Relaxed structures: P-31c Ti6O(10-10) on P2/c ZnWO4(010)

1 cell of Ti6O(10-10) on 2 of ZnWO4(010), with [1-210] along [001]; the film is strained by −1.2% and −3.8% in the plane and +3.2% along its normal. The learned potential PET-MAD placed the film on the substrate, for up to three pairs of terminations. DFT then relaxed up to 6 Å on each side of the interface, with the rest of the substrate held and the rest of the film rigid, and the same atoms of each slab alone.

The interface (70 O, 36 Ti, 16 W and 16 Zn atoms), relaxed in r2SCAN+rVV10:
138
Lattice="0.0412 4.9081 0 -9.322 0 0 0 0 48" pbc="T T F"
O -5.84 2.785 6.668
O -1.179 2.785 6.668
O -8.092 4.588 6.669
O -3.431 4.588 6.669
Zn -4.657 1.235 7.204
Zn 0.004 1.235 7.204
W -6.967 3.686 7.714
W -2.306 3.686 7.714
O -5.961 0.275 8.241
O -1.3 0.275 8.241
O -8.009 2.187 8.241
O -3.348 2.187 8.241
O -5.956 2.75 9.42
O -1.295 2.75 9.42
O -7.971 4.616 9.418
O -3.31 4.616 9.418
W -6.982 1.228 9.89
W -2.321 1.228 9.89
Zn -4.631 3.682 10.634
Zn 0.03 3.682 10.634
O -5.792 0.475 10.988
O -1.131 0.475 10.988
O -8.176 1.979 10.986
O -3.515 1.979 10.986
O -5.77 2.93 12.364
O -1.109 2.93 12.364
O -8.151 4.432 12.364
O -3.49 4.432 12.364
Zn -4.651 1.227 12.683
Zn 0.01 1.227 12.683
W -6.961 3.681 13.475
W -2.3 3.681 13.475
O -5.975 0.316 13.915
O -1.314 0.316 13.915
O -7.988 2.138 13.915
O -3.327 2.138 13.915
O -5.954 2.77 15.114
O -1.293 2.77 15.114
O -7.967 4.592 15.114
O -3.306 4.592 15.114
W -6.981 1.227 15.554
W -2.32 1.227 15.554
Zn -4.63 3.681 16.346
Zn 0.031 3.681 16.346
O -5.791 0.476 16.665
O -1.13 0.476 16.665
O -8.171 1.978 16.665
O -3.51 1.978 16.665
O -5.77 2.93 18.052
O -1.109 2.93 18.052
O -8.151 4.432 18.052
O -3.49 4.432 18.052
Zn -4.651 1.227 18.372
Zn 0.01 1.227 18.372
W -6.961 3.681 19.163
W -2.3 3.681 19.163
O -5.975 0.316 19.603
O -1.314 0.316 19.603
O -7.988 2.138 19.603
O -3.327 2.138 19.603
O -5.954 2.77 20.802
O -1.293 2.77 20.802
O -7.967 4.592 20.802
O -3.306 4.592 20.802
W -6.981 1.227 21.243
W -2.32 1.227 21.243
Zn -4.63 3.681 22.035
Zn 0.031 3.681 22.035
O -5.791 0.476 22.354
O -1.13 0.476 22.354
O -8.171 1.978 22.354
O -3.51 1.978 22.354
O -5.779 2.927 23.678
O -8.092 4.575 23.749
O -3.514 4.358 23.755
O -1.139 2.862 23.851
Zn -4.633 1.242 23.995
Zn -0.015 1.219 24.118
W -6.9 3.742 24.816
W -2.399 3.601 24.908
O -8.114 2.392 25.24
O -1.386 0.207 25.321
O -5.787 0.321 25.321
O -3.332 1.977 25.38
O -5.859 2.75 26.343
O -3.329 4.215 26.632
O -7.663 4.679 26.585
O -1.387 2.648 26.777
Zn -8.987 3.349 26.837
W -2.519 1.005 26.998
W -6.431 1.145 27.061
O -0.911 0.126 27.772
Zn -4.515 2.896 27.893
O -7.904 2.206 28.013
Ti -2.045 3.42 28.529
O -2.976 0.286 28.897
O -6.946 0.306 29.01
Ti -8.926 0.709 29.033
Ti -4.894 0.574 29.149
Ti -6.897 3.299 29.35
O -0.955 2.055 29.53
Ti -2.272 0.957 30.617
Ti -4.394 2.882 30.757
Ti -9.2 3.106 30.762
O -5.64 4.39 30.875
Ti -7.008 1.06 31.017
Ti -4.516 0.485 32.206
Ti -6.87 3.52 32.278
Ti -9.214 0.426 32.432
Ti -2.271 3.575 32.399
Ti -2.345 1.129 33.781
Ti -9.09 2.842 33.775
Ti -6.909 1.028 33.924
Ti -4.528 2.896 33.91
O -1.047 4.433 33.864
Ti -9.219 0.439 35.329
Ti -2.22 3.503 35.325
Ti -4.462 0.391 35.384
O -5.72 1.971 35.356
Ti -6.971 3.556 35.388
Ti -6.917 1.074 36.813
Ti -4.522 2.871 36.817
Ti -2.276 1.101 36.932
Ti -9.16 2.839 36.931
Ti -9.155 0.375 38.355
Ti -4.572 0.416 38.438
O -1.06 1.971 38.375
Ti -6.869 3.528 38.44
Ti -2.283 3.571 38.353
Ti -7.022 1.112 39.844
Ti -4.421 2.835 39.846
Ti -2.216 1.059 39.863
Ti -9.229 2.885 39.869
O -5.7 4.428 40
Ti -4.543 0.593 41.287
Ti -6.899 3.354 41.285
Ti -9.2 0.578 41.36
Ti -2.244 3.364 41.358

The strained slab of P-31c Ti6O(10-10) alone (6 O and 36 Ti atoms), relaxed in r2SCAN+rVV10:
42
Lattice="0.0412 4.9081 0 -9.322 0 0 0 0 25.6" pbc="T T F"
Ti -8.984 0.679 6.712
Ti -2.451 3.321 6.712
Ti -4.629 0.612 6.932
O -1.056 2 6.853
Ti -6.805 3.388 6.932
Ti -2.218 0.873 8.114
Ti -9.216 3.127 8.114
O -5.697 4.454 8.26
Ti -7.011 1.188 8.42
Ti -4.424 2.811 8.421
Ti -4.542 0.406 9.747
Ti -6.892 3.594 9.747
Ti -9.233 0.48 9.872
Ti -2.199 3.52 9.871
Ti -2.352 1.133 11.251
Ti -9.08 2.869 11.254
O -1.034 4.454 11.326
Ti -6.914 1.081 11.369
Ti -4.52 2.919 11.369
Ti -4.459 0.419 12.849
Ti -9.216 0.467 12.794
O -5.717 1.999 12.822
Ti -2.218 3.532 12.79
Ti -6.968 3.585 12.853
Ti -6.915 1.103 14.279
Ti -4.52 2.899 14.283
Ti -2.274 1.13 14.398
Ti -9.157 2.867 14.397
Ti -9.153 0.404 15.82
O -1.057 2 15.84
Ti -2.28 3.599 15.818
Ti -4.57 0.444 15.904
Ti -6.866 3.557 15.905
Ti -7.019 1.141 17.31
Ti -2.214 1.088 17.329
Ti -9.226 2.913 17.335
Ti -4.419 2.863 17.312
O -5.698 4.457 17.465
Ti -9.198 0.606 18.826
Ti -4.54 0.622 18.752
Ti -6.897 3.383 18.75
Ti -2.242 3.392 18.823

The interface (70 O, 36 Ti, 16 W and 16 Zn atoms), relaxed in r2SCAN+rVV10:
138
Lattice="0.0412 4.9081 0 -9.322 0 0 0 0 50.4" pbc="T T F"
O -5.84 2.785 7.321
O -1.179 2.785 7.321
O -8.092 4.588 7.322
O -3.431 4.588 7.322
Zn -4.657 1.235 7.857
Zn 0.004 1.235 7.857
W -6.967 3.686 8.367
W -2.306 3.686 8.367
O -5.961 0.275 8.894
O -1.3 0.275 8.894
O -8.009 2.187 8.894
O -3.348 2.187 8.894
O -5.956 2.75 10.073
O -1.295 2.75 10.073
O -7.971 4.616 10.07
O -3.31 4.616 10.07
W -6.982 1.228 10.542
W -2.321 1.228 10.542
Zn -4.631 3.682 11.287
Zn 0.03 3.682 11.287
O -5.792 0.475 11.64
O -1.131 0.475 11.64
O -8.176 1.979 11.639
O -3.515 1.979 11.639
O -5.77 2.93 13.016
O -1.109 2.93 13.016
O -8.151 4.432 13.016
O -3.49 4.432 13.016
Zn -4.651 1.227 13.335
Zn 0.01 1.227 13.335
W -6.961 3.681 14.127
W -2.3 3.681 14.127
O -5.975 0.316 14.567
O -1.314 0.316 14.567
O -7.988 2.138 14.567
O -3.327 2.138 14.567
O -5.954 2.77 15.766
O -1.293 2.77 15.766
O -7.967 4.592 15.766
O -3.306 4.592 15.766
W -6.981 1.227 16.206
W -2.32 1.227 16.206
Zn -4.63 3.681 16.998
Zn 0.031 3.681 16.998
O -5.791 0.476 17.317
O -1.13 0.476 17.317
O -8.171 1.978 17.317
O -3.51 1.978 17.317
O -5.77 2.93 18.705
O -1.109 2.93 18.705
O -8.151 4.432 18.705
O -3.49 4.432 18.705
Zn -4.651 1.227 19.024
Zn 0.01 1.227 19.024
W -6.961 3.681 19.816
W -2.3 3.681 19.816
O -5.975 0.316 20.256
O -1.314 0.316 20.256
O -7.988 2.138 20.256
O -3.327 2.138 20.256
O -5.954 2.77 21.455
O -1.293 2.77 21.455
O -7.967 4.592 21.455
O -3.306 4.592 21.455
W -6.981 1.227 21.895
W -2.32 1.227 21.895
Zn -4.63 3.681 22.687
Zn 0.031 3.681 22.687
O -5.791 0.476 23.006
O -1.13 0.476 23.006
O -8.171 1.978 23.006
O -3.51 1.978 23.006
O -3.493 4.437 24.315
O -1.063 2.881 24.357
O -5.774 2.968 24.453
O -8.146 4.467 24.507
Zn -4.781 1.196 24.705
Zn -9.213 1.252 24.75
W -2.339 3.613 25.387
W -6.92 3.719 25.608
O -3.317 2.037 25.791
O -1.255 0.205 25.917
O -6.053 0.407 26.091
O -7.985 2.209 26.076
O -3.298 4.426 26.991
O -1.327 2.686 27.077
O -5.915 2.973 27.243
W -2.324 1.13 27.354
O -7.996 4.519 27.438
W -7.01 1.327 27.748
Zn -0.261 3.746 28.264
O -3.646 1.677 28.466
Zn -4.211 3.653 28.55
O -1.419 0.34 28.819
Ti -6.787 3.622 28.901
O -8.393 2.411 29.113
O -6.939 0.543 29.575
Ti -5.039 1.058 29.749
Ti -2.101 0.314 30.685
Ti -8.947 2.791 30.993
O -3.508 1.679 31.123
Ti -4.712 3.336 31.238
Ti -7.1 0.118 31.388
Ti -2.192 2.737 32.333
Ti -4.566 0.735 32.586
Ti -0.211 0.624 32.654
O -8.163 3.925 32.654
Ti -6.817 2.375 32.797
Ti -0.044 3.062 34.057
Ti -6.931 4.851 34.144
Ti -2.314 0.019 34.234
Ti -4.634 3.12 34.249
Ti -9.313 0.633 35.725
Ti -4.74 0.688 35.652
Ti -2.199 2.428 35.653
Ti -6.953 2.473 35.721
O -3.452 4.009 35.696
Ti -2.311 0.024 37.169
O -8.134 1.556 37.196
Ti -4.635 3.088 37.164
Ti -0.063 3.141 37.228
Ti -6.835 4.883 37.223
Ti -0.008 0.668 38.629
Ti -6.965 2.486 38.671
Ti -4.674 0.692 38.766
Ti -2.265 2.44 38.796
Ti -4.755 3.173 40.116
O -3.504 1.561 40.231
Ti -9.265 3.198 40.234
Ti -2.159 4.894 40.237
Ti -6.92 0.148 40.371
Ti -4.561 0.513 41.641
Ti -9.307 0.861 41.614
Ti -2.396 2.485 41.706
Ti -6.783 2.662 41.784
O -8.131 4.124 41.762
Ti -0.111 3.236 43.007
Ti -2.096 0.177 43.118

The strained slab of P-31c Ti6O(10-10) alone (6 O and 36 Ti atoms), relaxed in r2SCAN+rVV10:
42
Lattice="0.0412 4.9081 0 -9.322 0 0 0 0 26.88" pbc="T T F"
Ti -6.717 2.619 6.735
Ti -4.779 0.766 6.864
Ti -2.105 0.229 8.058
O -3.484 1.656 8.138
Ti -4.596 3.324 8.141
Ti -7.062 0.022 8.163
Ti -9.242 2.965 8.266
Ti -2.231 2.64 9.516
Ti -4.6 0.686 9.631
Ti -6.798 2.446 9.554
O -8.13 4.023 9.644
Ti -0.123 0.712 9.753
Ti -6.934 0.018 11.059
Ti -9.273 3.117 11.106
Ti -2.314 0.009 11.242
Ti -4.662 3.119 11.253
Ti -9.31 0.624 12.724
Ti -4.737 0.679 12.651
Ti -2.195 2.419 12.653
Ti -6.95 2.465 12.72
O -3.449 4 12.695
Ti -2.308 0.015 14.168
O -8.131 1.547 14.195
Ti -4.632 3.079 14.163
Ti -0.06 3.132 14.227
Ti -6.832 4.874 14.223
Ti -0.005 0.66 15.628
Ti -6.962 2.477 15.67
Ti -4.67 0.683 15.765
Ti -2.262 2.431 15.795
Ti -4.752 3.164 17.115
O -3.501 1.552 17.23
Ti -9.262 3.189 17.233
Ti -2.156 4.886 17.236
Ti -6.917 0.139 17.371
Ti -4.558 0.504 18.64
Ti -9.304 0.852 18.614
Ti -2.393 2.476 18.706
Ti -6.78 2.653 18.783
O -8.127 4.115 18.761
Ti -0.107 3.227 20.006
Ti -2.092 0.168 20.117

The interface (70 O, 36 Ti, 16 W and 16 Zn atoms), relaxed in r2SCAN+rVV10:
138
Lattice="0.0412 4.9081 0 -9.322 0 0 0 0 50.4" pbc="T T F"
O -5.84 2.785 7.692
O -1.179 2.785 7.692
O -8.092 4.588 7.692
O -3.431 4.588 7.692
Zn -4.657 1.235 8.227
Zn 0.004 1.235 8.227
W -6.967 3.686 8.737
W -2.306 3.686 8.737
O -5.961 0.275 9.264
O -1.3 0.275 9.264
O -8.009 2.187 9.264
O -3.348 2.187 9.264
O -5.956 2.75 10.443
O -1.295 2.75 10.443
O -7.971 4.616 10.441
O -3.31 4.616 10.441
W -6.982 1.228 10.913
W -2.321 1.228 10.913
Zn -4.631 3.682 11.658
Zn 0.03 3.682 11.658
O -5.792 0.475 12.011
O -1.131 0.475 12.011
O -8.176 1.979 12.009
O -3.515 1.979 12.009
O -5.77 2.93 13.387
O -1.109 2.93 13.387
O -8.151 4.432 13.387
O -3.49 4.432 13.387
Zn -4.651 1.227 13.706
Zn 0.01 1.227 13.706
W -6.961 3.681 14.498
W -2.3 3.681 14.498
O -5.975 0.316 14.938
O -1.314 0.316 14.938
O -7.988 2.138 14.938
O -3.327 2.138 14.938
O -5.954 2.77 16.137
O -1.293 2.77 16.137
O -7.967 4.592 16.137
O -3.306 4.592 16.137
W -6.981 1.227 16.577
W -2.32 1.227 16.577
Zn -4.63 3.681 17.369
Zn 0.031 3.681 17.369
O -5.791 0.476 17.688
O -1.13 0.476 17.688
O -8.171 1.978 17.688
O -3.51 1.978 17.688
O -5.77 2.93 19.076
O -1.109 2.93 19.076
O -8.151 4.432 19.076
O -3.49 4.432 19.076
Zn -4.651 1.227 19.394
Zn 0.01 1.227 19.394
W -6.961 3.681 20.186
W -2.3 3.681 20.186
O -5.975 0.316 20.627
O -1.314 0.316 20.627
O -7.988 2.138 20.627
O -3.327 2.138 20.627
O -5.954 2.77 21.826
O -1.293 2.77 21.826
O -7.967 4.592 21.826
O -3.306 4.592 21.826
W -6.981 1.227 22.266
W -2.32 1.227 22.266
Zn -4.63 3.681 23.058
Zn 0.031 3.681 23.058
O -5.791 0.476 23.377
O -1.13 0.476 23.377
O -8.171 1.978 23.377
O -3.51 1.978 23.377
O -5.767 2.916 24.795
O -1.105 2.917 24.79
O -8.143 4.432 24.799
O -3.476 4.435 24.772
Zn -4.671 1.208 25.038
Zn -0.003 1.208 25.03
W -6.957 3.667 25.908
W -2.307 3.667 25.89
O -5.955 0.294 26.332
O -1.29 0.292 26.332
O -8.022 2.119 26.278
O -3.349 2.119 26.274
O -3.323 4.509 27.54
O -5.983 2.806 27.599
O -1.291 2.791 27.599
O -7.999 4.502 27.59
W -7.056 1.227 27.815
W -2.341 1.232 27.817
Zn -4.562 3.696 28.898
O -3.575 1.842 29.028
Zn 0.029 3.702 29.002
O -8.218 1.819 29.104
O -5.989 0.585 29.255
O -1.377 0.576 29.288
Ti -4.652 1.349 30.55
Ti -6.857 4.129 30.494
Ti -9.302 1.349 30.625
Ti -2.281 4.275 30.755
Ti -9.133 3.723 32.026
O -1.162 0.385 32.095
Ti -4.689 3.676 32.13
Ti -6.978 1.806 32.238
Ti -2.428 1.955 32.275
Ti -9.281 1.278 33.587
O -5.799 2.749 33.646
Ti -2.268 4.323 33.605
Ti -4.544 1.155 33.704
Ti -7.07 4.336 33.722
Ti -6.998 1.866 35.116
Ti -4.565 3.626 35.064
Ti -9.263 3.641 35.246
Ti -2.339 1.84 35.259
Ti -9.202 1.157 36.66
Ti -4.635 1.203 36.727
O -1.134 2.739 36.702
Ti -6.954 4.27 36.731
Ti -2.38 4.325 36.658
O -5.817 0.286 38.2
Ti -2.322 1.822 38.153
Ti -7.08 1.868 38.221
Ti -4.506 3.614 38.218
Ti -9.271 3.657 38.156
Ti -6.937 4.25 39.649
Ti -4.653 1.232 39.65
Ti -9.268 1.136 39.77
Ti -2.324 4.34 39.772
Ti -2.443 1.914 41.092
Ti -9.149 3.565 41.091
O -1.156 0.284 41.258
Ti -6.976 1.684 41.37
Ti -4.615 3.794 41.374
Ti -0.085 1.375 42.598
Ti -2.186 4.104 42.599
Ti -4.454 1.37 42.738
O -5.797 2.739 42.693
Ti -7.142 4.11 42.732

The strained slab of P-31c Ti6O(10-10) alone (6 O and 36 Ti atoms), relaxed in r2SCAN+rVV10:
42
Lattice="0.0412 4.9081 0 -9.322 0 0 0 0 25.6" pbc="T T F"
Ti -9.277 1.292 6.833
Ti -4.639 1.307 6.783
Ti -6.948 4.074 6.784
Ti -2.309 4.089 6.833
O -1.153 0.236 8.135
Ti -2.391 1.863 8.237
Ti -9.196 3.518 8.237
Ti -6.944 1.803 8.266
Ti -4.643 3.577 8.265
Ti -9.296 1.122 9.691
Ti -2.291 4.259 9.691
Ti -4.536 1.111 9.751
O -5.793 2.69 9.775
Ti -7.051 4.269 9.753
Ti -7.013 1.788 11.176
Ti -4.574 3.591 11.177
Ti -2.343 1.798 11.33
Ti -9.245 3.583 11.331
Ti -9.202 1.108 12.744
Ti -2.38 4.276 12.742
Ti -4.635 1.153 12.811
O -1.134 2.689 12.786
Ti -6.954 4.221 12.815
Ti -2.322 1.773 14.237
Ti -9.271 3.608 14.24
O -5.817 0.236 14.284
Ti -7.08 1.819 14.306
Ti -4.506 3.564 14.302
Ti -4.653 1.182 15.734
Ti -6.937 4.2 15.733
Ti -9.268 1.087 15.854
Ti -2.324 4.291 15.856
Ti -2.443 1.864 17.176
Ti -9.149 3.515 17.175
O -1.156 0.235 17.342
Ti -6.976 1.634 17.454
Ti -4.615 3.745 17.458
Ti -0.085 1.325 18.682
Ti -2.186 4.054 18.683
Ti -4.454 1.321 18.822
O -5.797 2.69 18.777
Ti -7.142 4.061 18.816
